Relaxed structures: amorphous As46Ge24Te30

A learned potential made each cell by melting and quenching, and DFT then relaxed it at 0 K.

A cell of the glass, with its volume free (As46Ge24Te30), relaxed in r2SCAN+rVV10:
100
Lattice="14.197 0 0 0 14.197 0 0 0 14.197" pbc="T T T"
Te 6.62 11.795 0.077
Ge 8.486 2.021 0.202
As 13.683 2.461 0.224
Te 6.214 3.682 0.369
Te 11.825 0.632 0.53
As 0.646 7.278 0.611
Te 5.131 7.882 0.737
Ge 9.604 11.671 0.676
As 7.715 7.095 0.896
Ge 1.603 1.385 1.093
Ge 7.19 14.166 1.222
As 1.649 10.706 1.523
Te 9.106 9.208 1.94
As 4.876 0.647 1.952
As 2.302 3.595 1.968
As 11.342 7.559 2.127
Ge 6.026 10.215 2.282
Te 12.238 11.569 2.251
As 1.01 8.595 2.687
Te 13.201 5.479 2.817
As 3.624 10.756 2.994
As 8.503 13.125 3.095
Te 1.253 13.934 3.133
Ge 12.889 9.179 3.186
Ge 4.14 2.686 3.311
Ge 3.777 13.144 3.349
Te 9.072 4.471 3.69
Te 3.479 6.432 3.673
As 5.523 4.688 3.829
Ge 0.782 3.822 3.946
As 9.926 0.652 4.18
Te 13.028 2.001 4.266
Ge 11.545 4.183 4.416
As 10.735 11.168 4.446
As 6.87 11.889 4.502
Te 7.099 7.997 5.084
As 6.258 1.19 5.229
Te 2.873 1.851 5.513
As 5.058 13.268 5.512
As 12.451 9.697 5.574
As 11.323 13.282 5.581
Ge 2.099 5.236 5.721
Ge 4.671 7.592 5.812
Te 0.307 11.38 5.982
Ge 8.327 5.662 6.067
Ge 8.513 0.818 6.22
As 5.728 4.446 6.325
As 3.96 9.89 6.271
As 8.367 11.19 6.412
Te 10.602 7.123 6.511
As 12.205 5.063 6.604
Te 0.48 7.212 6.553
As 4.961 2.238 7.058
Ge 1.697 9.455 7.132
Ge 0.505 1.603 7.421
As 4.001 5.752 7.388
As 9.587 13.12 7.385
Te 8.645 2.93 7.768
Ge 11.194 3.401 8.171
Te 12.267 1.064 8.488
Ge 5.1 9.922 8.457
As 10.855 10.442 8.597
As 7.181 11.225 8.567
Te 1.996 13.974 8.662
Te 1.079 3.834 8.758
Te 6.377 13.682 8.861
Te 6.133 7.549 9.143
As 12.296 8.449 9.102
As 12.616 12.037 9.385
Ge 1.719 9.576 9.642
As 9.391 6.029 9.871
Te 3.726 11.046 10.348
As 10.842 4.106 10.484
Ge 13.63 10.059 10.482
Te 2.169 7.156 10.607
As 4.931 2.009 10.723
Te 9.191 10.348 10.673
As 2.844 0.659 10.95
Ge 1.369 2.613 11.04
As 11.035 7.549 10.971
As 12.697 5.671 11.072
As 11.094 13.035 11.068
As 4.724 6.748 11.219
Ge 6.248 14.153 11.553
Te 8.549 1.335 11.851
As 13.312 2.252 11.942
As 8.069 5.535 11.905
Ge 12.828 14.119 12.389
As 5.648 8.7 12.465
As 10.957 11.09 12.586
Te 0.749 12.614 12.656
As 8.017 7.849 12.761
Te 2.386 4.231 12.851
As 13.451 10.41 12.913
Ge 4.432 2.562 13.055
As 12.345 5.366 13.513
Te 2.092 9.181 13.552
Te 9.785 4.886 13.87
As 3.571 0.428 14.091
As 12.474 7.793 14.1

A cell of the glass, with its volume free (As46Ge24Te30), relaxed in r2SCAN+rVV10:
100
Lattice="14.3427 0 0 0 14.3427 0 0 0 14.3427" pbc="T T T"
As 0.163 9.134 0.003
As 9.004 6.09 0.281
As 7.73 0.93 0.377
Ge 11.437 6.43 0.66
Te 4.04 6.088 0.81
Te 7.883 9.631 0.873
As 3.995 3.469 1.065
As 0.543 5.444 1.109
Ge 3.529 12.271 1.148
Ge 1.585 3.181 1.16
As 12.585 4.315 1.169
As 8.788 13.226 1.23
As 1.118 12.221 1.612
Te 3.974 9.801 1.923
Te 9.493 3.069 2.037
As 7.841 7.319 2.133
Te 4.063 0.354 2.167
As 1.324 9.761 2.151
As 7.055 2.13 2.429
Ge 10.594 0.163 2.593
As 12.012 7.629 2.787
Te 7.129 12.371 3.008
Te 13.266 1.429 3.063
Te 12.12 12.141 3.147
Ge 12.806 5.339 3.429
As 1.203 2.706 3.558
As 0.864 5.205 3.623
Ge 9.775 7.072 3.61
Ge 9.586 4.634 4.135
As 6.17 5.28 4.129
Ge 7.306 0.337 4.238
Ge 14.213 13.541 4.292
Te 4.101 3.656 4.484
As 10.773 10.573 4.769
Te 6.595 9.401 4.869
Te 9.746 0.475 5.13
Te 3.831 13.17 5.343
Te 11.741 4.177 5.519
Te 0.601 10.517 5.478
As 7.728 4.073 5.603
Te 3.03 7.265 5.649
Ge 5.702 7.122 5.719
Ge 9.673 7.641 5.999
As 5.615 0.598 6.133
As 9.118 11.791 6.129
Ge 12.504 10.183 6.487
Ge 3.347 4.797 6.71
Te 12.172 7.616 6.908
As 8.266 9.481 6.881
Te 13.087 14.064 6.962
As 8.696 5.698 7.248
Ge 2.07 9.284 7.231
As 2.221 1.606 7.436
Te 1.078 3.938 7.681
As 4.109 10.589 7.793
As 2.929 12.779 7.852
As 6.575 13.534 7.942
As 6.605 6.813 7.97
As 7.892 1.177 8.31
Te 5.472 4.432 8.277
As 12.471 11.851 8.332
As 10.102 12.493 8.321
Ge 0.801 14.282 8.732
As 10.977 2.703 9.036
Te 0.681 8.246 9.142
As 3.954 1.812 9.174
As 4.528 13.759 9.443
As 9.907 7.335 9.713
As 12.679 4.353 9.806
As 9.034 10.735 9.767
As 8.91 3.606 10.109
Te 4.438 9.691 10.206
As 11.096 9.409 10.278
As 8.295 1.258 10.685
Te 3.208 5.315 10.829
As 10.847 0.991 10.857
Ge 1.938 9.639 10.989
Te 7.705 7.626 11.127
Ge 11.228 5.847 11.186
Ge 2.875 2.65 11.3
Te 1.019 12.038 11.359
Ge 11.574 12.808 11.354
As 0.578 1.688 11.588
As 13.332 3.549 12.03
Te 9.001 12.179 11.958
Te 0.873 6.179 12.194
As 9.797 4.212 12.322
Te 6.469 4.015 12.613
Ge 5.11 6.32 12.667
As 11.053 9.37 12.74
As 11.353 2.32 12.841
As 12.403 7.294 12.858
As 2.101 8.339 13.097
Ge 4.486 2.508 13.201
Te 4.701 12.491 13.166
Ge 8.959 8.191 13.338
Ge 0.113 11.574 13.772
Te 12.277 12.977 13.92
Ge 5.373 0.42 14.204
Te 0.537 1.143 14.188

A cell of the glass, with its volume free (As46Ge24Te30), relaxed in r2SCAN+rVV10:
100
Lattice="14.2467 0 0 0 14.2467 0 0 0 14.2467" pbc="T T T"
As 7.656 3.526 0.148
Te 0.846 9.184 0.058
Ge 9.692 12.364 0.118
As 13.014 1.431 0.194
Te 12.299 11.805 0.359
Ge 8.043 6.939 0.588
Ge 1.115 0.635 0.714
As 8.068 10.654 0.886
As 2.356 11.538 1.048
As 9.807 0.336 1.175
Te 5.372 0.423 1.523
Te 10.173 5.764 1.553
Te 2.449 2.623 1.764
Ge 4.861 8.515 1.966
As 3.286 6.644 2.269
Ge 1.314 8.119 2.445
Ge 7.767 0.504 2.502
Te 0.915 13.091 2.617
As 7.1 7.872 2.69
As 13.679 6.586 2.9
As 5.866 3.754 2.972
As 11.282 13.936 3.056
As 0.297 2.732 3.342
Te 4.272 10.578 3.451
As 8.059 2.68 3.679
As 7.499 12.629 3.67
Te 12.758 10.265 3.792
As 4.397 0.344 3.996
Te 11.307 2.2 4.053
Ge 6.206 5.999 4.115
As 1.772 9.95 4.066
As 0.604 4.98 4.412
Ge 9.741 12.696 4.621
As 3.645 6.284 4.673
As 12.549 7.618 4.878
As 9.5 8.558 4.861
Te 4.433 2.839 5.01
As 1.17 1.485 5.378
Ge 10.735 10.557 5.437
As 6.283 13.776 5.458
Te 12.635 4.881 5.816
Ge 2.28 8.258 5.779
As 7.484 1.641 5.924
Te 7.915 5.262 5.937
Te 7.236 9.999 5.955
As 13.661 14.037 6.125
Te 3.127 12.506 6.244
As 9.458 0.091 6.393
Ge 11.639 1.233 6.453
As 14.222 7.9 6.737
As 13.909 10.406 6.791
Ge 8.949 7.441 6.981
As 0.246 2.648 7.34
Ge 4.967 10.945 7.364
As 11.584 10.276 7.773
Ge 3.201 9.276 7.883
As 1.802 4.482 8.029
Ge 6.983 8.423 8.141
Te 4.321 1.311 8.19
As 0.057 0.335 8.454
Te 11.149 2.73 8.534
Ge 1.984 13.003 8.494
As 9.13 13.195 8.536
Te 10.851 6.645 8.561
As 11.552 12.608 8.687
Te 1.062 10.541 9.168
Ge 3.204 3.179 9.602
Te 3.822 7.42 9.612
Ge 9.477 1.129 9.749
As 6.849 3.99 9.656
Te 14.236 5.439 9.703
Te 8.567 9.873 9.807
Te 5.486 12.015 9.777
As 3.676 13.832 10.085
As 7.136 1.688 10.391
Ge 9.863 7.64 10.873
As 4.821 4.415 11.018
Ge 1.531 7.565 10.957
Ge 11.417 11.787 11.046
Te 1.489 1.897 11.142
Ge 8.065 5.648 11.163
Te 12.346 9.311 11.341
Te 10.447 4.531 11.735
Ge 0.75 4.235 11.978
As 7.041 9.225 11.955
As 9.321 12.736 11.985
As 10.186 0.777 12.064
As 12.689 0.779 12.085
As 13.316 12.683 12.309
Te 4.674 2.377 12.745
As 7.146 1.636 12.887
Te 2.403 5.914 12.965
As 6.74 5.523 13.322
As 6.431 11.243 13.307
Te 2.493 13.325 13.352
As 8.94 8.876 13.572
Te 4.551 9.394 13.751
Te 13.478 3.965 14.055
Ge 12.261 9.083 14.082
As 10.089 3.697 14.208

A cell of the glass, with its volume free (As46Ge24Te30), relaxed in r2SCAN+rVV10:
100
Lattice="14.3139 0 0 0 14.3139 0 0 0 14.3139" pbc="T T T"
Te 14.263 6.712 0.401
As 7.209 7.658 0.378
As 5.977 2.144 0.693
Te 12.267 2.345 0.819
As 7.094 5.191 0.923
As 11.212 14.261 1.03
As 9.522 4.643 1.142
Te 11.267 10.424 1.407
As 8.882 0.565 1.507
Te 3.686 10.565 1.499
As 5.54 14.154 1.615
Ge 0.207 1.037 1.661
As 1.437 3.243 1.933
As 3.18 0.241 2.138
Ge 9.236 2.723 2.696
Te 4.954 6.424 2.736
Ge 0.524 6.455 2.932
Ge 2.876 12.374 3.231
Te 9.388 7.547 3.334
Ge 9.485 10.146 3.293
As 13.998 4.212 3.388
Te 0.287 11.987 3.601
As 6.717 0.275 3.838
Te 6.872 2.922 3.856
Te 7.081 10.931 3.889
As 3.538 1.764 4.005
Ge 2.793 6.691 4.006
As 11.93 0.511 4.227
Te 13.188 7.99 4.204
As 9.967 13.286 4.24
As 10.982 2.819 4.504
As 11.074 11.154 4.899
Ge 0.54 9.795 5.035
As 1.357 1.331 5.066
Te 3.019 9.053 5.167
Ge 0.952 3.716 5.439
As 4.937 0.407 5.521
As 4.07 12.425 5.465
Te 6.219 6.376 5.747
Ge 8.449 7.743 5.721
As 3.112 4.913 5.766
As 9.307 2.651 6.336
As 7.634 10.043 6.385
As 8.844 13.391 6.464
Te 12.765 0.013 6.629
As 2.028 12.818 6.931
As 9.81 11.149 7.033
Te 10.486 6.916 7.238
As 2.325 0.97 7.307
As 13.797 3.609 7.419
Ge 10.391 0.741 7.493
Te 13.939 10.075 7.522
As 2.408 6.375 7.595
Ge 9.909 4.475 8.007
Ge 6.792 6.516 8.346
As 6.673 3.017 8.388
As 4.989 10.933 8.407
As 2 9.603 8.484
As 6.27 13.076 8.452
As 0.227 1.499 8.563
Ge 0.989 4.861 8.953
As 2.819 11.902 9.149
Te 7.854 8.775 9.239
As 4.492 3.621 9.437
Te 4.321 6.274 9.497
As 11.701 3.653 9.571
As 8.008 4.717 9.559
As 4.814 0.2 9.848
Te 10.492 1.366 10.025
Te 8.302 12.561 10
Te 13.48 12.518 10.247
As 6.874 1.496 10.376
As 5.616 9.661 10.438
Te 1.589 2.86 10.567
Te 14.196 6.52 10.628
Ge 1.199 8.821 10.689
Te 11.551 8.634 10.809
Ge 13.568 10.164 11.391
Ge 5.545 3.185 11.607
Ge 6.656 11.55 11.745
Te 11.225 4.615 11.982
As 9.442 9.696 11.951
Te 4.841 13.385 12.214
As 6.975 7.184 12.255
Ge 13.658 2.728 12.537
Te 2.952 8.854 12.596
Ge 7.075 4.792 12.717
Ge 13.326 13.176 12.781
As 10.893 13.64 12.991
As 9.222 7.542 13.213
As 4.061 2.277 13.317
Ge 9.108 3.565 13.282
Te 1.022 0.507 13.363
Te 3.299 4.834 13.443
Ge 2.502 11.398 13.51
Ge 10.056 11.349 13.649
As 7.995 1.289 13.662
Te 13.993 10.832 13.926
Ge 0.789 4.292 14.106
Te 7.492 11.413 14.229

A cell of the glass, with its volume free (As46Ge24Te30), relaxed in r2SCAN+rVV10:
100
Lattice="14.2709 0 0 0 14.2709 0 0 0 14.2709" pbc="T T T"
Ge 10.609 8.704 0.246
Te 9.668 0.706 0.323
As 0.588 13.323 0.39
Te 2.27 3.238 0.457
Te 2.754 7.396 0.676
Te 5.724 10.573 0.714
As 5.968 1.295 0.89
Te 13.228 8.436 0.9
As 12.404 2.449 1.616
As 13.113 11.948 1.625
Te 8.452 7.928 1.651
Ge 11.776 5.978 1.899
Ge 4.381 2.885 2.003
Ge 8.127 2.587 2.264
Te 3.454 10.386 2.329
As 1.054 4.798 2.449
As 8.936 11.495 2.487
As 5.057 5.23 2.562
Ge 10.027 13.73 2.603
Te 10.446 3.752 3.048
As 0.161 2.545 3.162
As 12.392 13.761 3.189
As 0.582 11.218 3.32
As 10.829 10.255 3.477
As 1.381 13.58 3.68
As 9.617 6.982 3.78
As 3.463 1.731 3.992
Ge 2.989 5.179 4.038
As 13.262 5.516 4.016
As 3.513 12.364 4.124
As 6.556 4.139 4.218
As 7.224 11.8 4.235
As 5.162 14.22 4.202
Te 9.072 1.115 4.487
Te 5.909 8.207 4.602
Ge 11.822 12.017 4.865
Ge 7.581 6.254 5.013
As 13.192 3.332 5.202
Te 2.318 7.374 5.288
As 9.997 8.929 5.342
Ge 4.352 3.574 5.369
As 13.717 10.594 5.414
Ge 7.728 9.816 5.553
As 12.569 7.043 5.804
Ge 8.211 13.322 5.907
Te 0.502 0.164 6.015
As 4.808 11.429 6.163
As 0.903 3.925 6.676
As 4.54 13.868 6.668
Ge 0.437 6.364 6.841
As 0.945 11.972 6.848
As 11.142 5.343 6.986
Te 10.486 12.627 7.017
Te 8.64 6.313 7.408
As 6.98 2.268 7.48
Te 3.122 9.877 7.462
As 6.737 14.043 7.777
Te 4.498 2.979 7.89
Te 7.055 10.515 7.997
Ge 5.378 8.356 8.144
Ge 0.086 3.467 8.997
As 12.469 8.395 9.016
As 0.509 7.367 9.122
Te 12.758 1.405 9.182
Te 14.073 11.586 9.155
As 11.392 6.147 9.327
Ge 7.546 2.419 9.89
Te 3.578 13.254 9.904
As 4.258 6.201 9.958
Ge 2.303 10.834 10.105
As 13.613 5.474 10.222
Te 9.141 0.361 10.273
As 4.627 8.626 10.533
As 8.416 4.601 10.606
Te 9.753 11.176 10.598
As 0.321 0.294 10.737
Te 1.844 2.536 10.682
As 5.544 11.986 11.091
As 5.595 1.745 11.248
Ge 6.305 5.78 11.327
Te 7.11 8.255 11.348
As 2.343 5.721 11.4
Ge 12.337 8.7 11.505
Ge 6.976 14.002 11.664
As 11.954 11.123 12.038
Te 10.255 7.336 12.338
Ge 1.969 8.171 12.431
As 13.881 7.322 12.874
Ge 8.342 11.094 12.942
Te 9.007 3.606 12.957
Te 13.211 0.287 13.069
Te 1.712 11.209 13.107
Ge 6.481 2.851 13.265
Ge 4.33 11.994 13.281
Ge 3.432 5.33 13.532
As 5.868 5.195 13.666
As 7.639 13.36 13.932
As 10.547 11.126 14.113
Te 3.769 0.132 14.154
Te 12.928 4.403 14.245

A cell of the glass, with its volume free (As46Ge24Te30), relaxed in r2SCAN+rVV10:
100
Lattice="14.2311 0 0 0 14.2311 0 0 0 14.2311" pbc="T T T"
Ge 3.329 8.538 0.176
Ge 0.315 1.91 0.401
As 1.607 14.036 0.453
As 6.914 9.813 0.58
Te 3.13 5.006 0.731
Ge 5.581 7.75 0.832
Te 6.366 3.198 0.885
As 10.378 4.973 1.035
Ge 8.949 2.93 1.296
As 9.926 13.521 1.345
As 3.767 0.479 1.368
Te 7.324 13.412 1.383
As 12.551 9.405 1.499
Ge 13.37 11.797 1.479
Ge 8.949 8.897 1.642
Te 12.3 1.648 1.675
As 1.482 8.245 1.744
Ge 1.48 10.764 1.667
Ge 1.518 3.4 1.934
As 8.876 6.479 2.324
Ge 4.563 12.7 2.821
As 3.012 1.875 3.214
Te 4.968 3.686 3.368
Te 13.777 4.332 3.408
Te 5.901 6.957 3.352
Ge 10.811 11.567 3.518
Ge 7.658 0.249 3.745
Te 10.983 7.133 3.73
Te 9.13 2.405 3.869
As 3.345 7.794 3.95
Te 2.301 11.688 4.046
As 9.551 9.347 4.072
Te 6.285 10.401 4.433
Te 5.333 0.15 4.945
Te 12.998 13.028 5.116
Te 13.944 8.701 5.195
Te 9.071 12.818 5.239
As 3.955 9.759 5.266
Ge 0.764 5.054 5.563
As 1.09 1.429 5.677
Ge 1.841 7.233 5.943
As 11.611 0.854 6.161
Ge 6.603 12.146 6.473
Te 2.57 3.415 6.61
As 2.222 13.762 6.832
Te 10.709 4.496 6.906
Ge 13.262 4.199 7.109
Ge 8.483 7.77 7.082
As 12.336 7.785 7.111
As 13.565 1.79 7.369
Ge 0.077 12.696 7.43
Te 5.761 7.332 7.606
As 12.212 10.111 7.919
As 0.528 10.345 7.923
Te 7.125 3.702 7.99
Te 8.388 10.402 8.044
Te 4.153 11.136 7.984
As 7.89 1.216 8.177
As 10.901 13.747 8.152
As 2.28 7.38 8.298
As 4.466 1.746 8.718
Ge 14.135 7.249 8.821
Ge 6.075 9.536 8.95
As 2.508 0.215 9.176
As 14.09 4.816 9.331
As 13.078 13.786 9.319
Ge 10.402 3.63 9.37
Ge 1.543 2.865 9.588
Te 9.288 7.15 9.632
As 9.816 1.195 9.676
As 6.019 0.199 9.804
As 4.076 12.727 10.069
As 8.324 4.72 10.167
As 11.538 9.687 10.246
As 3.877 3.408 10.466
Te 1.2 10.906 10.478
Ge 12.949 11.71 10.694
As 12.359 4.051 10.847
As 13.391 8.249 10.978
As 4.79 7.239 11.209
As 5.504 9.625 11.385
Te 0.165 1.867 11.961
Ge 12.265 6.236 12.003
Te 8.42 11.855 11.981
As 5.871 0.586 12.245
As 2.571 7.808 12.192
As 2.212 0.188 12.263
Te 7.695 2.416 12.328
As 3.875 2.037 12.527
As 7.741 9.296 12.476
As 1.686 5.539 12.739
Te 9.782 6.011 12.899
Te 6.105 6.038 13.123
Te 12.65 12.756 13.133
Ge 10.264 11.795 13.816
As 13.788 6.079 13.968
As 10.307 1.341 14.128
As 14.117 8.554 14.054
Te 3.406 11.162 14.141
As 10.68 9.406 14.175
